Relaxed point defects in CaBi2O6 (P-31m)

Each is one defect in a periodic cell, named by the atoms that it adds and removes. Nearby atoms may have rearranged, and its site needn't be the most stable one. Unless it was free, the lattice is the bulk crystal's, which may come from another functional.

One O vacancy (Bi12Ca6O35, charge +1, atomic moments summing to 0.8 μB), loosely relaxed in r2SCAN:
53
Lattice="8.3013 4.7928 0 0 9.5855 0 0 0 10.0017" pbc="T T T"
O 1.81 3.029 1.32
O 4.794 4.793 1.344
O 7.334 6.509 1.305
O 1.815 6.561 1.334
O 7.552 9.589 1.291
O 7.346 12.677 1.313
O 4.562 7.864 1.377
O 4.568 11.305 1.375
Bi 0.026 3.2 2.445
Bi 0.02 6.391 2.448
Bi 5.593 6.376 2.497
Bi 5.596 12.796 2.494
Bi 2.829 1.668 2.61
Bi 2.843 7.908 2.632
O 0.961 1.681 3.611
O 0.821 4.795 3.593
O 6.373 4.794 3.644
O 0.972 7.9 3.619
O 6.568 7.873 3.621
O 6.568 11.305 3.626
O 3.818 3.116 3.69
O 3.828 6.461 3.707
O 3.55 9.586 3.734
Ca 2.728 4.788 5.049
Ca 8.297 4.792 5.036
Ca 5.601 9.587 5.028
O 4.73 4.791 6.303
O 7.285 6.523 6.338
O 7.539 9.584 6.342
O 7.285 12.647 6.335
O 1.747 3.04 6.35
O 1.748 6.543 6.358
O 4.502 7.913 6.354
O 1.968 9.585 6.376
O 4.502 11.26 6.358
Bi 5.491 6.405 7.448
Bi 2.733 1.588 7.535
Bi 5.498 3.183 7.451
Bi 2.739 7.999 7.537
Bi 8.285 7.987 7.512
Bi 8.277 11.185 7.514
O 3.746 3.071 8.642
O 6.216 4.796 8.617
O 3.748 6.52 8.649
O 6.499 7.85 8.64
O 6.497 11.322 8.646
O 0.951 1.71 8.676
O 0.775 4.794 8.656
O 0.951 7.878 8.672
O 3.445 9.589 8.767
Ca 8.096 4.8 9.847
Ca 2.802 4.796 9.974
Ca 5.542 9.582 9.98

One Bi vacancy (Bi11Ca6O36, charge -5), loosely relaxed in r2SCAN:
53
Lattice="8.3013 4.7928 0 0 9.5855 0 0 0 10.0017" pbc="T T T"
Ca 2.806 4.789 0.156
Ca 5.521 9.616 0.16
Ca 8.275 14.348 0.157
O 1.964 3.086 1.173
O 7.224 6.342 1.178
O 7.423 9.757 1.153
O 1.78 6.542 1.276
O 4.522 7.852 1.277
O 2.001 9.579 1.287
O 4.744 4.807 1.423
O 4.53 11.289 1.424
O 7.328 12.659 1.419
Bi 2.567 1.717 2.505
Bi 0.004 6.16 2.489
Bi 5.73 6.5 2.497
Bi 2.772 7.992 2.471
Bi 5.537 12.777 2.527
O 3.772 6.497 3.578
O 0.977 7.859 3.574
O 3.558 9.604 3.579
O 3.784 3.065 3.72
O 6.298 4.777 3.718
O 6.535 11.324 3.716
O 1.089 1.554 3.841
O 0.901 4.937 3.796
O 6.33 7.869 3.83
Ca 2.785 4.833 4.843
Ca 0.025 9.559 4.837
Ca 5.501 9.58 4.839
O 7.328 12.666 6.348
O 1.803 3.113 6.384
O 4.74 4.807 6.353
O 1.779 6.526 6.362
O 7.336 6.471 6.379
O 4.524 7.864 6.356
O 1.993 9.567 6.361
O 7.486 9.585 6.373
O 4.538 11.283 6.353
Bi 2.759 1.596 7.499
Bi 0.004 3.194 7.498
Bi 5.548 6.399 7.497
Bi 2.77 7.988 7.528
Bi 8.295 11.178 7.501
Bi 5.539 12.779 7.472
O 0.974 1.684 8.62
O 3.779 3.069 8.64
O 0.829 4.796 8.615
O 6.309 4.782 8.637
O 3.77 6.492 8.647
O 0.975 7.874 8.647
O 6.506 7.913 8.612
O 6.517 11.318 8.639
O 3.564 9.598 8.651

One Bi vacancy (Bi11Ca6O36, charge -4, atomic moments summing to 0.8 μB), loosely relaxed in r2SCAN:
53
Lattice="8.3013 4.7928 0 0 9.5855 0 0 0 10.0017" pbc="T T T"
Ca 2.802 4.806 0.129
Ca 5.51 9.612 0.138
Ca 8.3 14.335 0.125
O 1.955 3.099 1.186
O 7.251 6.344 1.22
O 7.422 9.738 1.169
O 1.778 6.539 1.288
O 4.526 7.849 1.289
O 2.002 9.576 1.29
O 4.766 4.822 1.407
O 4.52 11.297 1.416
O 7.328 12.654 1.404
Bi 2.576 1.709 2.499
Bi 5.697 6.492 2.515
Bi 2.77 7.993 2.477
Bi 8.297 10.976 2.48
Bi 5.541 12.777 2.52
O 3.773 6.504 3.596
O 0.973 7.84 3.585
O 3.546 9.61 3.586
O 3.781 3.067 3.703
O 6.294 4.782 3.711
O 6.536 11.325 3.707
O 1.066 1.556 3.814
O 0.898 4.925 3.781
O 6.347 7.886 3.808
Ca 2.797 4.815 4.872
Ca 0.012 9.551 4.863
Ca 5.497 9.599 4.86
O 4.532 7.864 6.35
O 1.798 3.105 6.374
O 4.747 4.802 6.356
O 1.779 6.521 6.354
O 7.332 6.477 6.375
O 1.995 9.571 6.355
O 7.487 9.582 6.37
O 4.538 11.293 6.354
O 7.321 12.66 6.352
Bi 2.758 1.601 7.5
Bi 0.007 3.194 7.499
Bi 5.546 6.399 7.498
Bi 2.774 7.985 7.512
Bi 8.298 11.172 7.499
Bi 5.539 12.781 7.486
O 0.976 1.685 8.625
O 3.776 3.072 8.646
O 0.826 4.795 8.619
O 6.314 4.787 8.645
O 3.77 6.501 8.646
O 0.985 7.866 8.642
O 6.513 7.9 8.625
O 3.558 9.594 8.646
O 6.522 11.317 8.645

One interstitial Ca atom (Bi12Ca7O36, charge +2), loosely relaxed in r2SCAN:
55
Lattice="8.3013 4.7928 0 0 9.5855 0 0 0 10.0017" pbc="T T T"
Ca 8.133 4.697 0.001
O 4.746 4.761 1.329
O 7.341 6.519 1.332
O 1.751 6.583 1.332
O 4.522 7.894 1.33
O 7.593 9.569 1.331
O 7.258 12.602 1.327
O 1.874 3.024 1.523
O 1.978 9.698 1.521
O 4.443 11.248 1.524
Bi 0.009 3.194 2.526
Bi 5.532 6.391 2.456
Bi 2.77 7.996 2.524
Bi 8.298 11.185 2.513
Bi 5.532 12.778 2.525
Bi 2.763 1.599 2.953
O 6.294 4.808 3.623
O 3.781 6.527 3.624
O 6.529 7.84 3.625
O 0.772 4.798 3.665
O 0.997 7.861 3.66
O 6.533 11.314 3.666
O 0.901 1.737 3.821
O 3.818 3.144 3.818
O 3.584 9.503 3.816
Ca 8.176 4.721 5.001
Ca 2.766 4.939 4.999
Ca 5.66 9.514 4.999
O 1.717 3.145 6.179
O 1.957 9.501 6.18
O 4.632 11.318 6.185
O 4.761 4.793 6.337
O 7.302 6.52 6.334
O 4.539 7.859 6.332
O 1.752 6.527 6.379
O 7.545 9.598 6.373
O 7.309 12.635 6.375
Bi 2.765 1.599 7.048
Bi 0.007 3.193 7.473
Bi 5.532 6.392 7.484
Bi 2.772 7.996 7.475
Bi 8.297 11.184 7.545
Bi 5.533 12.778 7.476
O 1.085 1.66 8.476
O 3.662 3.025 8.478
O 3.552 9.701 8.478
O 0.794 4.763 8.668
O 6.243 4.782 8.668
O 3.786 6.587 8.672
O 6.579 7.812 8.666
O 1.016 7.89 8.667
O 6.494 11.311 8.67
Ca 2.763 1.601 10
Ca 2.769 4.988 9.998
Ca 5.703 9.488 9.999

One interstitial Bi atom (Bi13Ca6O36, charge +5), loosely relaxed in r2SCAN:
55
Lattice="8.3013 4.7928 0 0 9.5855 0 0 0 10.0017" pbc="T T T"
Ca 5.79 9.426 0.01
Bi 2.784 11.157 0.013
Ca 8.094 14.212 0.018
O 1.747 6.611 1.285
O 4.547 7.866 1.344
O 7.681 9.526 1.286
O 7.232 12.52 1.283
O 1.972 2.942 1.426
O 4.758 4.727 1.352
O 7.363 6.483 1.353
O 1.998 9.756 1.418
O 4.381 11.17 1.422
Bi 0.017 6.364 2.479
Bi 5.55 6.361 2.493
Bi 2.808 7.923 2.513
Bi 8.288 7.96 2.523
Bi 5.575 12.776 2.523
Bi 2.777 11.151 3.047
O 0.857 4.75 3.588
O 1 7.9 3.58
O 6.504 11.23 3.59
O 6.304 4.772 3.657
O 3.802 6.502 3.654
O 6.555 7.801 3.66
O 0.911 1.736 3.82
O 3.863 3.1 3.813
O 3.587 9.45 3.804
Ca 2.789 4.922 5.008
Ca 5.692 9.478 5.009
Ca 8.185 14.27 5.011
O 1.708 3.112 6.203
O 2.003 9.458 6.2
O 4.662 11.319 6.215
O 4.709 4.748 6.439
O 7.37 6.443 6.431
O 1.774 6.509 6.361
O 4.584 7.898 6.428
O 7.577 9.572 6.358
O 7.323 12.604 6.367
Bi 2.785 11.161 6.974
Bi 0.003 3.197 7.495
Bi 0.023 6.369 7.523
Bi 5.552 6.364 7.542
Bi 2.779 7.933 7.492
Bi 5.592 12.758 7.505
O 1.191 1.593 8.598
O 3.603 2.951 8.606
O 3.568 9.77 8.596
O 0.818 4.737 8.666
O 6.203 4.743 8.736
O 3.827 6.626 8.735
O 6.643 7.737 8.731
O 1.039 7.874 8.663
O 6.516 11.277 8.667
Ca 2.791 5.034 10

One interstitial Bi atom (Bi13Ca6O36, charge +3), loosely relaxed in r2SCAN:
55
Lattice="8.3013 4.7928 0 0 9.5855 0 0 0 10.0017" pbc="T T T"
Bi 2.762 1.597 0.002
Ca 8.065 4.659 0.001
Ca 5.773 9.451 0
O 4.752 4.745 1.32
O 7.357 6.531 1.325
O 1.741 6.603 1.341
O 4.509 7.903 1.324
O 7.624 9.564 1.339
O 7.245 12.58 1.334
O 1.906 3.016 1.569
O 1.974 9.721 1.563
O 4.422 11.231 1.566
Bi 5.532 6.393 2.428
Bi 5.542 3.202 2.549
Bi 2.775 7.983 2.549
Bi 8.298 11.186 2.529
Bi 0.001 3.194 2.553
Bi 2.764 1.596 3.063
O 6.293 4.825 3.616
O 3.796 6.517 3.617
O 6.518 7.829 3.619
O 0.772 4.796 3.681
O 0.998 7.86 3.674
O 6.528 11.311 3.677
O 3.823 3.165 3.848
O 3.603 9.487 3.849
O 0.882 1.728 3.852
Ca 8.148 4.704 4.999
Ca 2.767 4.972 4.997
Ca 5.688 9.498 4.999
O 1.711 3.17 6.148
O 1.936 9.49 6.147
O 4.653 11.31 6.154
O 4.754 4.79 6.328
O 7.306 6.517 6.325
O 4.533 7.856 6.313
O 1.737 6.519 6.383
O 7.543 9.616 6.379
O 7.321 12.625 6.384
Bi 2.763 1.601 6.936
Bi 2.765 7.989 7.445
Bi 8.3 7.997 7.448
Bi 5.53 6.394 7.467
Bi 5.54 12.779 7.452
Bi 0 6.392 7.572
O 1.105 1.644 8.437
O 3.631 3.016 8.44
O 3.557 9.732 8.429
O 0.791 4.747 8.677
O 6.214 4.78 8.66
O 3.795 6.617 8.664
O 6.591 7.792 8.657
O 1.033 7.899 8.674
O 6.481 11.323 8.677
Ca 2.77 5.064 9.995

One interstitial Bi atom (Bi13Ca6O36, charge +4, atomic moments summing to 0.9 μB), loosely relaxed in r2SCAN:
55
Lattice="8.3013 4.7928 0 0 9.5855 0 0 0 10.0017" pbc="T T T"
Ca 2.792 5.032 0.002
Ca 5.789 9.424 0.009
Bi 2.783 11.156 0.01
Ca 8.092 14.216 0.014
O 4.764 4.724 1.345
O 7.371 6.489 1.349
O 1.756 6.592 1.318
O 4.542 7.871 1.342
O 7.661 9.529 1.315
O 7.25 12.538 1.312
O 1.945 2.966 1.506
O 1.998 9.721 1.5
O 4.415 11.189 1.5
Bi 0.005 3.166 2.539
Bi 0.017 6.362 2.504
Bi 5.551 6.363 2.469
Bi 2.804 7.939 2.534
Bi 5.566 12.764 2.537
Bi 2.785 11.153 3.06
O 0.829 4.759 3.635
O 6.306 4.78 3.643
O 3.81 6.499 3.646
O 6.551 7.798 3.648
O 1.007 7.867 3.626
O 6.525 11.251 3.632
O 0.908 1.716 3.841
O 3.854 3.119 3.838
O 3.605 9.454 3.833
Ca 2.788 4.935 5.008
Ca 5.702 9.472 5.008
Ca 8.175 14.264 5.011
O 1.719 3.128 6.176
O 1.98 9.458 6.177
O 4.668 11.3 6.187
O 4.737 4.756 6.393
O 1.765 6.503 6.376
O 7.348 6.464 6.39
O 4.572 7.866 6.381
O 7.573 9.578 6.371
O 7.33 12.599 6.381
Bi 2.784 11.163 6.954
Bi 0.016 3.189 7.479
Bi 5.547 6.362 7.515
Bi 2.781 7.944 7.478
Bi 5.574 12.756 7.486
Bi 0.023 6.363 7.551
O 1.155 1.605 8.515
O 3.629 2.97 8.521
O 3.57 9.733 8.51
O 0.819 4.729 8.676
O 6.219 4.746 8.707
O 3.819 6.607 8.708
O 6.628 7.75 8.698
O 1.043 7.873 8.672
O 6.508 11.283 8.673

One interstitial Bi atom (Bi13Ca6O36, charge +2, atomic moments summing to 0.8 μB), loosely relaxed in r2SCAN:
55
Lattice="8.3013 4.7928 0 0 9.5855 0 0 0 10.0017" pbc="T T T"
Ca 8.084 4.668 0.002
O 4.758 4.742 1.296
O 7.351 6.54 1.301
O 1.74 6.587 1.344
O 4.5 7.892 1.296
O 7.603 9.575 1.346
O 7.256 12.592 1.34
O 1.96 9.71 1.549
O 1.894 3.031 1.558
O 4.446 11.223 1.564
Bi 5.533 6.39 2.405
Bi 5.538 3.203 2.543
Bi 2.772 7.982 2.537
Bi 8.298 7.987 2.545
Bi 8.298 11.188 2.537
Bi 2.763 1.598 3.1
O 6.313 4.833 3.592
O 3.792 6.496 3.589
O 6.496 7.842 3.594
O 0.76 4.797 3.69
O 1.005 7.855 3.682
O 6.535 11.326 3.69
O 3.843 3.203 3.845
O 3.623 9.446 3.841
O 0.835 1.728 3.851
Ca 8.139 4.7 5.003
Ca 2.767 4.98 4.998
Ca 5.695 9.496 5.001
O 1.914 9.442 6.148
O 1.682 3.217 6.151
O 4.703 11.316 6.156
O 4.775 4.791 6.31
O 7.304 6.528 6.319
O 4.532 7.848 6.304
O 1.74 6.492 6.412
O 7.521 9.622 6.411
O 7.345 12.637 6.411
Bi 2.762 1.604 6.89
Bi 0.001 3.202 7.462
Bi 5.53 6.392 7.461
Bi 2.766 7.983 7.454
Bi 5.545 12.782 7.459
Bi 0 6.389 7.596
O 1.083 1.636 8.448
O 3.641 3.044 8.441
O 3.568 9.715 8.436
O 0.781 4.743 8.708
O 6.234 4.787 8.656
O 3.795 6.596 8.66
O 6.578 7.799 8.654
O 1.041 7.885 8.703
O 6.485 11.33 8.703
Bi 2.769 1.605 9.995
Ca 2.77 5.05 9.993
Ca 5.757 9.457 10

O in place of one Ca atom (Bi12Ca5O37, charge +2), loosely relaxed in r2SCAN:
54
Lattice="8.3013 4.7928 0 0 9.5855 0 0 0 10.0017" pbc="T T T"
Ca 5.543 9.578 0.018
O 7.679 6.371 0.712
O 1.803 3.043 1.293
O 4.723 4.784 1.332
O 7.571 9.52 1.349
O 2.11 9.593 1.291
O 4.552 11.288 1.285
O 7.281 12.554 1.272
O 1.812 6.445 1.416
O 4.563 7.814 1.398
Bi 5.562 12.739 2.42
Bi 0.137 3.28 2.547
Bi 0.001 6.424 2.495
Bi 2.713 8.003 2.508
Bi 2.83 11.152 2.472
Bi 5.345 6.309 2.601
O 6.609 7.717 3.496
O 0.99 1.698 3.582
O 3.765 3.088 3.584
O 6.366 4.788 3.567
O 6.516 11.276 3.636
O 0.784 4.835 3.711
O 0.958 7.905 3.651
O 3.532 9.572 3.691
O 3.688 6.558 3.764
Ca 8.294 4.796 5.007
Ca 5.532 9.573 4.977
Ca 2.75 4.764 5.052
O 4.748 4.776 6.314
O 7.501 9.637 6.297
O 4.57 11.338 6.26
O 7.319 12.689 6.339
O 1.778 6.482 6.357
O 7.302 6.507 6.403
O 4.548 7.872 6.418
O 1.925 9.575 6.427
O 1.685 2.937 6.485
Bi 2.901 11.098 7.433
Bi 5.482 6.344 7.537
Bi 8.165 8.078 7.456
Bi 8.295 11.232 7.508
Bi 5.563 12.787 7.491
Bi 2.743 7.941 7.564
O 3.711 3.025 8.61
O 0.72 4.748 8.647
O 6.481 11.242 8.59
O 6.215 4.779 8.696
O 3.758 6.503 8.717
O 1.032 7.765 8.727
O 6.517 7.807 8.73
O 3.571 9.567 8.666
O 0.838 1.689 9.104
O 0.129 0.912 9.928
Ca 2.743 4.803 9.96

O in place of one Ca atom (Bi12Ca5O37, charge -2), loosely relaxed in r2SCAN:
54
Lattice="8.3013 4.7928 0 0 9.5855 0 0 0 10.0017" pbc="T T T"
O 7.26 6.6 1.333
O 4.548 7.865 1.34
O 2.07 9.581 1.328
O 7.515 9.588 1.343
O 4.553 11.3 1.341
O 7.267 12.584 1.338
O 1.803 3.122 1.392
O 4.711 4.794 1.393
O 1.809 6.458 1.403
Bi 5.547 6.398 2.501
Bi 2.771 7.999 2.488
Bi 8.293 7.984 2.492
Bi 2.769 11.172 2.48
Bi 8.295 11.19 2.49
Bi 5.546 12.775 2.498
O 1 1.719 3.653
O 3.772 3.054 3.654
O 0.754 4.794 3.657
O 6.324 4.793 3.664
O 3.772 6.528 3.657
O 0.998 7.869 3.655
O 6.528 7.865 3.703
O 3.555 9.588 3.681
O 6.532 11.311 3.702
Ca 2.744 4.787 4.968
Ca 0.022 9.583 4.98
Ca 5.546 9.594 4.987
O 1.787 3.073 6.308
O 4.729 4.79 6.282
O 1.789 6.507 6.306
O 4.499 7.906 6.3
O 7.567 9.584 6.33
O 4.505 11.273 6.32
O 7.371 6.48 6.354
O 1.946 9.585 6.374
O 7.37 12.687 6.365
Bi 5.508 6.444 7.405
Bi 5.511 12.733 7.436
Bi 2.742 1.6 7.522
Bi 0.033 3.193 7.514
Bi 0.036 6.386 7.515
Bi 2.742 7.984 7.514
O 3.753 3.074 8.648
O 3.763 6.513 8.635
O 6.511 7.943 8.571
O 3.599 9.582 8.61
O 6.524 11.231 8.592
O 1.065 1.838 8.71
O 0.809 4.788 8.657
O 1.082 7.723 8.715
O 6.115 4.813 8.878
O 7.376 4.819 9.286
Ca 2.768 4.8 9.996
Ca 5.542 9.58 9.995

O in place of one Ca atom (Bi12Ca5O37, charge -4), loosely relaxed in r2SCAN:
54
Lattice="8.3013 4.7928 0 0 9.5855 0 0 0 10.0017" pbc="T T T"
Ca 2.791 4.756 0.003
Ca 5.543 9.546 0.009
O 7.862 5.719 0.55
O 7.235 6.747 1.106
O 1.798 6.468 1.323
O 4.521 7.872 1.317
O 2.117 9.581 1.272
O 7.526 9.598 1.32
O 4.571 11.231 1.348
O 7.237 12.565 1.284
O 1.876 3.114 1.412
O 4.649 4.698 1.418
Bi 2.765 7.995 2.443
Bi 8.292 11.206 2.435
Bi 2.785 11.136 2.481
Bi 5.542 12.729 2.494
Bi 0.047 3.251 2.597
Bi 5.49 6.365 2.601
O 0.972 7.903 3.587
O 1.021 1.62 3.659
O 3.776 2.993 3.689
O 6.365 4.658 3.705
O 0.84 4.883 3.667
O 3.656 6.521 3.68
O 3.571 9.554 3.677
O 6.54 11.246 3.667
O 6.554 7.916 3.759
Ca 2.786 4.77 4.98
Ca 0.022 9.531 4.988
Ca 5.531 9.589 5.002
O 1.784 3.07 6.273
O 4.745 4.771 6.288
O 1.79 6.474 6.299
O 7.337 6.453 6.33
O 4.556 7.821 6.314
O 2.002 9.545 6.308
O 7.547 9.558 6.325
O 4.555 11.304 6.32
O 7.329 12.629 6.329
Bi 0.027 3.16 7.48
Bi 5.546 6.348 7.479
Bi 0.026 6.364 7.508
Bi 2.774 7.951 7.492
Bi 2.773 11.165 7.477
Bi 5.547 12.769 7.493
O 1.052 1.752 8.636
O 3.767 3.062 8.637
O 0.815 4.751 8.649
O 6.231 4.766 8.649
O 3.772 6.465 8.638
O 1.046 7.782 8.65
O 6.503 7.898 8.569
O 3.64 9.555 8.578
O 6.502 11.222 8.599

O in place of one Ca atom (Bi12Ca5O37, charge +3, atomic moments summing to 0.8 μB), loosely relaxed in r2SCAN:
54
Lattice="8.3013 4.7928 0 0 9.5855 0 0 0 10.0017" pbc="T T T"
O 7.682 6.352 0.701
O 2.148 9.58 1.245
O 7.308 12.601 1.159
O 1.801 3.027 1.303
O 4.711 4.762 1.341
O 4.587 11.29 1.313
O 1.794 6.423 1.411
O 4.563 7.79 1.363
O 7.559 9.525 1.374
Bi 0.132 3.234 2.545
Bi 0.026 6.356 2.522
Bi 2.719 7.995 2.468
Bi 2.816 11.124 2.471
Bi 5.505 12.748 2.468
Bi 5.342 6.308 2.583
O 6.442 4.772 3.481
O 6.604 7.699 3.492
O 0.891 7.957 3.541
O 0.981 1.651 3.572
O 3.742 3.052 3.625
O 6.541 11.313 3.608
O 0.768 4.786 3.745
O 3.671 6.54 3.737
O 3.533 9.545 3.675
Ca 8.289 4.787 5.046
Ca 5.518 9.579 4.997
Ca 2.753 4.768 5.096
O 4.782 4.772 6.312
O 1.748 6.516 6.336
O 7.461 9.678 6.347
O 4.612 11.332 6.306
O 7.306 6.518 6.402
O 4.552 7.874 6.401
O 1.939 9.588 6.406
O 7.307 12.687 6.386
O 1.688 2.954 6.475
Bi 2.901 11.115 7.426
Bi 5.561 3.215 7.546
Bi 5.484 6.355 7.533
Bi 2.748 7.951 7.543
Bi 8.168 8.093 7.453
Bi 0.004 6.458 7.555
O 3.701 3.027 8.626
O 3.57 9.576 8.646
O 0.719 4.753 8.659
O 6.194 4.809 8.738
O 3.75 6.505 8.691
O 1.06 7.788 8.745
O 6.525 7.812 8.725
O 6.53 11.326 8.739
O 0.833 1.695 9.081
O 0.125 0.903 9.893
Ca 2.743 4.8 9.938
Ca 5.515 9.556 10

O in place of one Ca atom (Bi12Ca5O37, charge +1, atomic moments summing to 0.9 μB), loosely relaxed in r2SCAN:
54
Lattice="8.3013 4.7928 0 0 9.5855 0 0 0 10.0017" pbc="T T T"
Ca 5.543 9.576 0.01
O 7.664 6.489 0.762
O 1.891 3.078 1.345
O 4.739 4.764 1.336
O 7.586 9.532 1.335
O 2.159 9.564 1.312
O 4.577 11.267 1.308
O 7.294 12.552 1.28
O 1.829 6.441 1.427
O 4.594 7.81 1.385
Bi 5.583 12.721 2.438
Bi 0.159 3.251 2.487
Bi 0.005 6.414 2.499
Bi 2.753 7.989 2.524
Bi 2.845 11.134 2.49
Bi 5.413 6.307 2.556
O 6.646 7.71 3.486
O 1.01 1.696 3.589
O 3.81 3.056 3.618
O 6.389 4.781 3.564
O 0.785 4.811 3.692
O 3.742 6.522 3.733
O 0.98 7.89 3.658
O 3.558 9.555 3.721
O 6.532 11.259 3.655
Ca 2.743 4.751 5.034
Ca 8.298 4.803 5.008
Ca 5.531 9.575 5.004
O 4.725 4.767 6.292
O 1.762 6.481 6.338
O 7.504 9.614 6.305
O 4.513 11.311 6.309
O 7.297 12.677 6.326
O 7.278 6.507 6.383
O 4.504 7.857 6.386
O 1.902 9.587 6.439
O 1.67 2.947 6.483
Bi 5.466 6.343 7.514
Bi 2.723 7.945 7.549
Bi 8.154 8.046 7.498
Bi 2.826 11.112 7.505
Bi 8.281 11.222 7.499
Bi 5.534 12.776 7.48
O 3.702 3.036 8.635
O 0.714 4.765 8.646
O 6.469 11.243 8.585
O 6.162 4.769 8.677
O 3.731 6.495 8.693
O 1.013 7.767 8.71
O 6.437 7.855 8.668
O 3.551 9.557 8.679
O 0.836 1.821 9.055
O 0.098 1.002 9.913
Ca 2.743 4.803 9.966

O in place of one Ca atom (Bi12Ca5O37, charge -1, atomic moments summing to 0.8 μB), loosely relaxed in r2SCAN:
54
Lattice="8.3013 4.7928 0 0 9.5855 0 0 0 10.0017" pbc="T T T"
Ca 2.769 4.798 0.031
Ca 5.518 9.578 0.036
O 7.249 6.596 1.339
O 4.533 7.857 1.337
O 2.071 9.579 1.317
O 4.538 11.31 1.333
O 7.26 12.587 1.342
O 1.79 3.117 1.389
O 4.737 4.793 1.365
O 1.797 6.46 1.403
O 7.499 9.587 1.357
Bi 5.537 6.397 2.502
Bi 2.761 8.002 2.49
Bi 8.285 7.982 2.496
Bi 2.759 11.167 2.479
Bi 8.285 11.191 2.496
Bi 5.539 12.774 2.496
O 3.76 3.06 3.646
O 0.992 1.72 3.655
O 0.745 4.793 3.668
O 6.28 4.793 3.689
O 3.762 6.523 3.655
O 0.991 7.865 3.661
O 6.529 7.852 3.71
O 3.549 9.588 3.679
O 6.531 11.324 3.709
Ca 2.754 4.789 4.949
Ca 8.3 4.792 4.949
Ca 5.55 9.592 4.948
O 1.783 3.082 6.31
O 1.783 6.498 6.312
O 4.489 7.897 6.269
O 4.503 11.286 6.284
O 4.812 4.79 6.388
O 7.341 6.468 6.394
O 1.927 9.584 6.359
O 7.546 9.582 6.365
O 7.343 12.698 6.407
Bi 5.511 6.498 7.413
Bi 5.521 12.681 7.443
Bi 2.743 1.595 7.49
Bi 0.042 3.198 7.531
Bi 0.043 6.375 7.533
Bi 2.737 7.99 7.491
O 3.791 3.084 8.618
O 3.799 6.509 8.611
O 6.505 7.927 8.592
O 3.614 9.584 8.573
O 6.516 11.248 8.615
O 1.076 1.823 8.696
O 0.804 4.785 8.684
O 1.089 7.726 8.713
O 6.219 4.813 8.761
O 7.437 4.845 9.273

O in place of one Bi atom (Bi11Ca6O37, charge +1, atomic moments summing to 1.7 μB), loosely relaxed in r2SCAN:
54
Lattice="8.3013 4.7928 0 0 9.5855 0 0 0 10.0017" pbc="T T T"
Ca 5.526 9.588 0.021
O 1.792 6.666 1.159
O 7.5 9.563 1.223
O 7.244 6.454 1.252
O 7.195 12.723 1.26
O 4.615 4.749 1.381
O 4.331 11.337 1.389
O 4.536 7.971 1.454
O 1.811 9.684 1.533
O 1.828 3.692 1.884
Bi 8.216 11.131 2.158
Bi 5.557 6.34 2.388
Bi 2.723 7.947 2.538
Bi 5.477 12.743 2.497
Bi 2.671 1.612 2.68
O 1.544 4.445 2.93
O 8.049 7.55 3.216
O 6.522 11.234 3.539
O 6.242 4.737 3.645
O 3.842 6.519 3.649
O 0.919 7.563 3.6
O 0.649 1.833 3.838
O 3.773 2.956 3.841
O 3.376 9.561 3.787
O 6.835 7.539 3.861
Ca 5.524 9.685 5.034
Ca 8.176 14.221 5.037
Ca 2.904 4.807 5.087
O 7.597 9.572 6.242
O 1.79 3.071 6.332
O 1.781 6.538 6.289
O 4.554 7.877 6.304
O 1.939 9.624 6.33
O 7.226 12.591 6.323
O 4.795 4.786 6.381
O 7.362 6.437 6.414
O 4.541 11.306 6.415
Bi 2.761 8.02 7.447
Bi 2.753 1.605 7.528
Bi 0.012 3.201 7.49
Bi 5.553 6.417 7.496
Bi 8.3 11.181 7.456
Bi 5.53 3.195 7.585
O 0.807 4.817 8.596
O 3.779 6.582 8.63
O 0.972 7.885 8.581
O 6.518 7.932 8.599
O 1.03 1.815 8.738
O 3.739 3.084 8.7
O 6.279 4.822 8.7
O 3.49 9.582 8.684
O 6.55 11.288 8.665
Ca 2.789 4.914 9.875
Ca 8.29 4.811 9.965

O in place of one Bi atom (Bi11Ca6O37, charge +3), loosely relaxed in r2SCAN:
54
Lattice="8.3013 4.7928 0 0 9.5855 0 0 0 10.0017" pbc="T T T"
Ca 2.986 4.9 0.009
O 7.935 9.65 0.328
O 1.968 6.711 1.148
O 7.364 12.61 1.244
O 4.927 4.783 1.317
O 4.383 11.392 1.261
O 1.927 9.689 1.425
O 4.681 7.952 1.619
O 7.448 6.668 1.698
O 1.931 3.732 1.847
Bi 0.146 6.217 2.115
Bi 5.623 12.645 2.424
Bi 2.69 1.722 2.536
Bi 5.456 6.28 2.64
Bi 2.756 8.049 2.577
O 1.462 4.512 2.908
O 8.005 7.363 2.868
O 6.601 10.889 3.235
O 0.655 1.705 3.603
O 0.957 7.576 3.583
O 3.911 2.971 3.739
O 6.326 4.649 3.662
O 6.905 7.593 3.742
O 3.747 6.538 3.774
O 3.357 9.696 3.76
Ca 2.758 4.759 5.051
Ca 5.449 9.75 5.064
Ca 8.225 14.204 5.06
O 4.69 4.81 6.328
O 4.489 7.919 6.326
O 7.161 12.555 6.297
O 7.265 6.47 6.371
O 1.887 9.614 6.389
O 4.426 11.342 6.384
O 1.688 3.13 6.452
O 1.709 6.407 6.512
O 7.538 9.582 6.463
Bi 5.433 3.227 7.523
Bi 5.457 6.409 7.466
Bi 8.202 7.914 7.549
Bi 2.708 8.011 7.504
Bi 2.69 1.611 7.57
Bi 8.179 11.258 7.587
O 6.235 4.822 8.648
O 0.905 7.953 8.644
O 3.671 3.117 8.677
O 3.756 6.616 8.69
O 6.463 7.826 8.705
O 3.441 9.592 8.707
O 6.387 11.329 8.681
O 0.965 1.814 8.798
O 0.506 4.901 9.179
Ca 8.277 4.807 9.998
Ca 5.407 9.566 9.962
